Relaxed surfaces of Zr8BiTe15 (C2/m)

Miller indices refer to the conventional cell with roughly a = 20.8 Å, b = 20.1 Å, c = 7.0 Å, beta = 90.0°. A slab's termination, or an adsorbate's site, needn't be the most stable one. Unless it was free, the lattice is the bulk crystal's, which may come from another functional.

A (001) slab (4 Bi, 60 Te and 32 Zr atoms), relaxed in r2SCAN with the first 47 atoms held:
96
Lattice="14.5778 0 0 -0.5515 14.5674 0 0 0 27.6534" pbc="T T F"
Zr 10.642 0.908 11.104
Zr 6.763 1.804 11.116
Zr 2.796 2.836 11.102
Zr 13.522 3.899 11.104
Zr 9.722 4.675 11.106
Zr 5.516 5.661 11.102
Zr 1.614 6.761 11.089
Zr 12.48 7.741 11.116
Zr 8.578 8.841 11.102
Zr 4.372 9.827 11.098
Zr 0.572 10.603 11.101
Zr 11.298 11.666 11.102
Zr 7.331 12.699 11.089
Zr 3.452 13.595 11.101
Zr -0.518 14.535 11.102
Te 6.142 8.123 12.68
Te 7.393 4.084 12.819
Te 10.225 7.025 12.819
Te 8.456 0.294 12.918
Te 4.5 1.244 12.864
Te 0.588 2.241 12.949
Te 11.318 3.139 12.885
Te 3.246 5.096 12.875
Te 14.052 6.107 12.918
Te 2.244 9.034 12.868
Te 12.953 10.024 12.864
Te 9.057 11.131 12.875
Te 5.084 11.983 12.868
Te 1.176 12.904 12.916
Te 11.809 13.895 12.949
Bi 5.62 5.735 14.704
Bi 8.508 8.734 14.704
Zr -0.501 14.519 14.704
Te 2.319 0.575 16.46
Te 12.951 1.566 16.493
Te 9.044 2.487 16.541
Te 5.071 3.339 16.534
Te 1.175 4.446 16.545
Te 11.884 5.436 16.541
Te 0.076 8.363 16.491
Te 10.882 9.374 16.534
Te 2.81 11.331 16.524
Te 13.54 12.228 16.46
Te 9.628 13.225 16.545
Te 5.672 14.175 16.491
Te 3.903 7.445 16.59
Te 6.734 10.385 16.59
Bi 4.767 7.586 6.219
Bi 6.626 9.517 6.219
Zr -0.539 14.555 8.17
Te 2.424 0.644 9.235
Te 13.474 12.121 9.235
Te 12.808 1.704 9.281
Te 8.992 2.525 9.342
Te 5.07 3.482 9.347
Te 1.146 4.475 9.339
Te 11.843 5.487 9.342
Te 0.039 8.385 9.289
Te 10.739 9.37 9.347
Te 2.78 11.36 9.319
Te 9.597 13.253 9.339
Te 5.648 14.211 9.289
Te 3.947 7.431 9.434
Te 6.75 10.342 9.434
Te 7.901 6.429 9.521
Te 7.973 6.359 16.699
Zr -0.477 14.496 18.225
Zr 10.704 0.858 18.318
Zr 6.844 1.826 18.314
Zr 2.773 2.849 18.337
Zr 13.574 3.839 18.318
Zr 9.738 4.66 18.349
Zr 1.649 6.723 18.302
Zr 12.461 7.659 18.314
Zr 4.498 9.705 18.344
Zr 0.666 10.604 18.311
Zr 11.284 11.688 18.337
Zr 7.37 12.665 18.302
Zr 3.455 13.501 18.311
Zr 5.579 5.718 18.413
Zr 8.523 8.776 18.413
Te 4.536 1.237 20.003
Te 7.37 4.135 20.036
Te 10.174 7.046 20.036
Te 6.224 8.043 20.045
Te 12.962 9.988 20.003
Te 1.181 12.899 20.029
Te 8.495 0.269 20.111
Te 0.595 2.157 20.069
Te 11.343 3.114 20.09
Te 3.365 5.104 20.086
Te 14.079 6.068 20.111
Te 2.289 8.991 20.067
Te 9.054 11.012 20.086
Te 5.128 11.94 20.067
Te 11.893 13.892 20.069

A (001) slab with H added as an adsorbate (4 Bi, 1 H, 60 Te and 32 Zr atoms), relaxed in r2SCAN with the first 48 atoms held:
97
Lattice="14.5778 0 0 -0.5515 14.5674 0 0 0 27.6534" pbc="T T F"
Te 8.495 0.269 6.292
Te 0.595 2.157 6.335
Te 11.343 3.114 6.314
Te 3.365 5.104 6.318
Te 14.079 6.068 6.292
Te 2.289 8.991 6.337
Te 9.054 11.012 6.318
Te 5.128 11.94 6.337
Te 11.893 13.892 6.335
Te 4.536 1.237 6.4
Te 7.37 4.135 6.368
Te 10.174 7.046 6.368
Te 6.224 8.043 6.358
Te 12.962 9.988 6.4
Te 1.181 12.899 6.375
Zr 5.579 5.718 7.99
Zr 8.523 8.776 7.99
Zr 10.704 0.858 8.085
Zr 6.844 1.826 8.089
Zr 2.773 2.849 8.066
Zr 13.574 3.839 8.085
Zr 9.738 4.66 8.054
Zr 1.649 6.723 8.102
Zr 12.461 7.659 8.089
Zr 4.498 9.705 8.059
Zr 0.666 10.604 8.092
Zr 11.284 11.688 8.066
Zr 7.37 12.665 8.102
Zr 3.455 13.501 8.092
Zr -0.477 14.496 8.178
Te 7.973 6.359 9.704
Te 3.903 7.445 9.813
Te 6.734 10.385 9.813
Te 2.319 0.575 9.943
Te 12.951 1.566 9.91
Te 9.044 2.487 9.862
Te 5.071 3.339 9.869
Te 1.175 4.446 9.858
Te 11.884 5.436 9.862
Te 0.076 8.363 9.913
Te 10.882 9.374 9.869
Te 2.81 11.331 9.88
Te 13.54 12.228 9.943
Te 9.628 13.225 9.858
Te 5.672 14.175 9.913
Bi 5.62 5.735 11.699
Bi 8.508 8.734 11.699
Zr -0.501 14.519 11.699
Te 0.617 2.303 13.41
Te 1.238 12.844 13.376
Te 11.748 13.863 13.41
Te 8.321 0.234 13.509
Te 4.509 1.25 13.537
Te 14.107 6.243 13.509
Te 2.353 9.02 13.503
Te 12.948 10.014 13.537
Te 5.102 11.875 13.503
Te 11.229 3.224 13.587
Te 3.337 5.199 13.6
Te 8.957 11.036 13.6
Te 7.361 4.118 13.651
Te 10.19 7.056 13.651
Te 6.169 8.096 13.715
Zr -0.488 14.507 15.026
Zr 10.452 0.933 15.202
Zr 13.49 4.088 15.202
Zr 0.693 10.521 15.217
Zr 3.539 13.476 15.217
Zr 2.915 2.955 15.273
Zr 11.184 11.543 15.273
Zr 6.673 1.835 15.351
Zr 9.561 4.83 15.416
Zr 1.755 6.877 15.387
Zr 12.445 7.83 15.351
Zr 4.506 9.698 15.442
Zr 7.221 12.554 15.387
Zr 5.654 5.768 15.472
Zr 8.476 8.699 15.472
Te 12.876 1.639 16.903
Te 2.325 0.613 16.988
Te 1.142 4.49 16.996
Te 13.502 12.221 16.988
Te 9.583 13.257 16.996
Te 8.977 2.507 17.08
Te 5.058 3.486 17.14
Te 11.861 5.502 17.08
Te 0.065 8.449 17.134
Te 10.734 9.382 17.14
Te 2.784 11.356 17.054
Te 5.586 14.183 17.134
Te 7.902 6.427 17.198
Te 3.973 7.441 17.176
Te 6.741 10.316 17.176
Zr 14.571 0.007 18.297
H -0.52 14.538 20.179
Bi 4.742 7.604 20.357
Bi 6.607 9.541 20.357

A (001) slab (4 Bi, 60 Te and 32 Zr atoms), relaxed in r2SCAN with the first 48 atoms held:
96
Lattice="14.5778 0 0 -0.5515 14.5674 0 0 0 27.6534" pbc="T T F"
Te 8.495 0.269 6.292
Te 0.595 2.157 6.335
Te 11.343 3.114 6.314
Te 3.365 5.104 6.318
Te 14.079 6.068 6.292
Te 2.289 8.991 6.337
Te 9.054 11.012 6.318
Te 5.128 11.94 6.337
Te 11.893 13.892 6.335
Te 4.536 1.237 6.4
Te 7.37 4.135 6.368
Te 10.174 7.046 6.368
Te 6.224 8.043 6.358
Te 12.962 9.988 6.4
Te 1.181 12.899 6.375
Zr 5.579 5.718 7.99
Zr 8.523 8.776 7.99
Zr 10.704 0.858 8.085
Zr 6.844 1.826 8.089
Zr 2.773 2.849 8.066
Zr 13.574 3.839 8.085
Zr 9.738 4.66 8.054
Zr 1.649 6.723 8.102
Zr 12.461 7.659 8.089
Zr 4.498 9.705 8.059
Zr 0.666 10.604 8.092
Zr 11.284 11.688 8.066
Zr 7.37 12.665 8.102
Zr 3.455 13.501 8.092
Zr -0.477 14.496 8.178
Te 7.973 6.359 9.704
Te 3.903 7.445 9.813
Te 6.734 10.385 9.813
Te 2.319 0.575 9.943
Te 12.951 1.566 9.91
Te 9.044 2.487 9.862
Te 5.071 3.339 9.869
Te 1.175 4.446 9.858
Te 11.884 5.436 9.862
Te 0.076 8.363 9.913
Te 10.882 9.374 9.869
Te 2.81 11.331 9.88
Te 13.54 12.228 9.943
Te 9.628 13.225 9.858
Te 5.672 14.175 9.913
Bi 5.62 5.735 11.699
Bi 8.508 8.734 11.699
Zr -0.501 14.519 11.699
Te 8.334 0.237 13.528
Te 0.613 2.276 13.475
Te 14.105 6.23 13.528
Te 2.351 9.017 13.527
Te 5.104 11.877 13.527
Te 1.203 12.878 13.472
Te 11.775 13.869 13.475
Te 4.507 1.25 13.563
Te 11.224 3.229 13.591
Te 3.338 5.19 13.61
Te 12.948 10.016 13.563
Te 8.966 11.035 13.61
Te 7.357 4.119 13.656
Te 10.188 7.06 13.656
Te 6.165 8.1 13.719
Zr 10.471 0.945 15.219
Zr 13.478 4.068 15.219
Zr 0.691 10.506 15.246
Zr 3.554 13.48 15.246
Zr -0.513 14.531 15.24
Zr 2.92 2.957 15.301
Zr 11.181 11.538 15.301
Zr 6.688 1.843 15.365
Zr 9.554 4.837 15.42
Zr 1.755 6.858 15.399
Zr 12.438 7.815 15.365
Zr 7.239 12.554 15.399
Zr 5.652 5.778 15.479
Zr 8.466 8.7 15.479
Zr 4.512 9.692 15.462
Te 12.818 1.694 16.988
Te 1.136 4.486 17.021
Te 9.587 13.263 17.021
Te 2.399 0.631 17.062
Te 8.976 2.52 17.095
Te 11.847 5.502 17.095
Te 2.789 11.351 17.078
Te 13.486 12.146 17.062
Te 5.073 3.496 17.156
Te 7.899 6.43 17.207
Te 3.971 7.435 17.192
Te 0.061 8.423 17.152
Te 10.725 9.366 17.156
Te 6.747 10.318 17.192
Te 5.612 14.188 17.152
Zr 0 0 18.167
Bi 4.782 7.57 20.402
Bi 6.643 9.503 20.402

A (001) slab with N added as an adsorbate (4 Bi, 1 N, 60 Te and 32 Zr atoms), relaxed in r2SCAN with the first 48 atoms held:
97
Lattice="14.5778 0 0 -0.5515 14.5674 0 0 0 27.6534" pbc="T T F"
Bi 4.767 7.586 4.969
Bi 6.626 9.517 4.969
Zr -0.539 14.555 6.92
Te 2.424 0.644 7.985
Te 12.808 1.704 8.031
Te 0.039 8.385 8.039
Te 13.474 12.121 7.985
Te 5.648 14.211 8.039
Te 8.992 2.525 8.092
Te 5.07 3.482 8.097
Te 1.146 4.475 8.089
Te 11.843 5.487 8.092
Te 10.739 9.37 8.097
Te 2.78 11.36 8.069
Te 9.597 13.253 8.089
Te 3.947 7.431 8.184
Te 6.75 10.342 8.184
Te 7.901 6.429 8.271
Zr 1.614 6.761 9.839
Zr 4.372 9.827 9.848
Zr 7.331 12.699 9.839
Zr 10.642 0.908 9.854
Zr 6.763 1.804 9.866
Zr 2.796 2.836 9.852
Zr 13.522 3.899 9.854
Zr 9.722 4.675 9.856
Zr 5.516 5.661 9.852
Zr 12.48 7.741 9.866
Zr 8.578 8.841 9.852
Zr 0.572 10.603 9.851
Zr 11.298 11.666 9.852
Zr 3.452 13.595 9.851
Zr -0.518 14.535 9.852
Te 6.142 8.123 11.43
Te 4.5 1.244 11.614
Te 11.318 3.139 11.635
Te 7.393 4.084 11.569
Te 3.246 5.096 11.625
Te 10.225 7.025 11.569
Te 2.244 9.034 11.618
Te 12.953 10.024 11.614
Te 9.057 11.131 11.625
Te 5.084 11.983 11.618
Te 8.456 0.294 11.668
Te 0.588 2.241 11.699
Te 14.052 6.107 11.668
Te 1.176 12.904 11.666
Te 11.809 13.895 11.699
Zr 14.573 0.005 13.582
Bi 5.576 5.755 13.55
Bi 8.487 8.778 13.55
Te 12.776 1.735 14.417
Te 2.742 11.396 15.438
Te 2.099 0.761 15.473
Te 3.78 7.496 15.519
Te -0.126 8.447 15.538
Te 6.679 10.507 15.519
Te 13.345 12.441 15.473
Te 5.58 14.374 15.538
Te 4.952 3.594 15.613
Te 0.847 4.558 15.617
Te 10.622 9.483 15.613
Te 9.504 13.548 15.617
Te 8.99 2.686 15.714
Te 11.682 5.482 15.714
Te 7.835 6.493 15.703
Zr 14.143 0.419 17.143
N 12.671 1.836 17.112
Zr 4.412 9.788 17.225
Zr 2.551 3.037 17.324
Zr 1.508 6.835 17.315
Zr 0.555 10.735 17.25
Zr 11.088 11.903 17.324
Zr 7.253 12.802 17.315
Zr 3.32 13.607 17.25
Zr 6.719 1.987 17.403
Zr 5.462 5.907 17.422
Zr 12.295 7.778 17.403
Zr 8.331 8.886 17.422
Zr 10.766 1.217 17.538
Zr 13.218 3.763 17.538
Zr 9.491 4.898 17.539
Te 0.941 13.13 18.799
Te 4.347 1.366 18.935
Te 12.826 10.172 18.935
Te 2.175 9.153 18.996
Te 4.962 12.047 18.996
Te 3.212 5.27 19.083
Te 6.038 8.223 19.068
Te 8.882 11.158 19.083
Te 8.328 0.405 19.164
Te 0.568 2.316 19.198
Te 7.123 4.294 19.151
Te 13.936 6.23 19.164
Te 10.005 7.287 19.151
Te 11.733 13.912 19.198
Te 11.013 3.433 19.457

A (001) slab (4 Bi, 60 Te and 32 Zr atoms), relaxed in r2SCAN with the first 48 atoms held:
96
Lattice="14.5778 0 0 -0.5515 14.5674 0 0 0 27.6534" pbc="T T F"
Bi 4.767 7.586 4.969
Bi 6.626 9.517 4.969
Zr -0.539 14.555 6.92
Te 2.424 0.644 7.985
Te 12.808 1.704 8.031
Te 0.039 8.385 8.039
Te 13.474 12.121 7.985
Te 5.648 14.211 8.039
Te 8.992 2.525 8.092
Te 5.07 3.482 8.097
Te 1.146 4.475 8.089
Te 11.843 5.487 8.092
Te 10.739 9.37 8.097
Te 2.78 11.36 8.069
Te 9.597 13.253 8.089
Te 3.947 7.431 8.184
Te 6.75 10.342 8.184
Te 7.901 6.429 8.271
Zr 1.614 6.761 9.839
Zr 4.372 9.827 9.848
Zr 7.331 12.699 9.839
Zr 10.642 0.908 9.854
Zr 6.763 1.804 9.866
Zr 2.796 2.836 9.852
Zr 13.522 3.899 9.854
Zr 9.722 4.675 9.856
Zr 5.516 5.661 9.852
Zr 12.48 7.741 9.866
Zr 8.578 8.841 9.852
Zr 0.572 10.603 9.851
Zr 11.298 11.666 9.852
Zr 3.452 13.595 9.851
Zr -0.518 14.535 9.852
Te 6.142 8.123 11.43
Te 4.5 1.244 11.614
Te 11.318 3.139 11.635
Te 7.393 4.084 11.569
Te 3.246 5.096 11.625
Te 10.225 7.025 11.569
Te 2.244 9.034 11.618
Te 12.953 10.024 11.614
Te 9.057 11.131 11.625
Te 5.084 11.983 11.618
Te 8.456 0.294 11.668
Te 0.588 2.241 11.699
Te 14.052 6.107 11.668
Te 1.176 12.904 11.666
Te 11.809 13.895 11.699
Bi 5.633 5.734 13.451
Bi 8.509 8.721 13.451
Zr -0.489 14.507 13.522
Te 2.377 0.639 15.133
Te 12.877 1.638 15.118
Te 13.477 12.168 15.133
Te 9.018 2.582 15.32
Te 1.155 4.505 15.251
Te 11.787 5.458 15.32
Te 0.032 8.332 15.3
Te 2.898 11.247 15.276
Te 9.568 13.243 15.251
Te 5.701 14.221 15.3
Te 5.087 3.497 15.421
Te 3.932 7.425 15.419
Te 10.725 9.352 15.421
Te 6.755 10.357 15.419
Te 7.916 6.414 15.56
Zr -0.507 14.525 16.802
Zr 10.693 0.898 17.013
Zr 13.534 3.848 17.013
Zr 0.664 10.619 17.028
Zr 3.44 13.502 17.028
Zr 6.853 1.862 17.121
Zr 2.708 2.885 17.069
Zr 1.641 6.731 17.088
Zr 12.425 7.649 17.121
Zr 11.246 11.752 17.069
Zr 7.362 12.673 17.088
Zr 9.681 4.715 17.188
Zr 4.512 9.692 17.165
Zr 5.575 5.766 17.316
Zr 8.475 8.778 17.316
Te 4.488 1.253 18.715
Te 0.541 2.139 18.745
Te 12.944 10.035 18.715
Te 1.134 12.945 18.684
Te 11.909 13.946 18.745
Te 11.346 3.112 18.828
Te 2.244 9.018 18.838
Te 5.099 11.984 18.838
Te 8.523 0.301 18.87
Te 7.354 4.132 18.905
Te 3.296 5.091 18.891
Te 14.048 6.039 18.87
Te 10.175 7.062 18.905
Te 9.064 11.081 18.891
Te 6.186 8.08 18.959
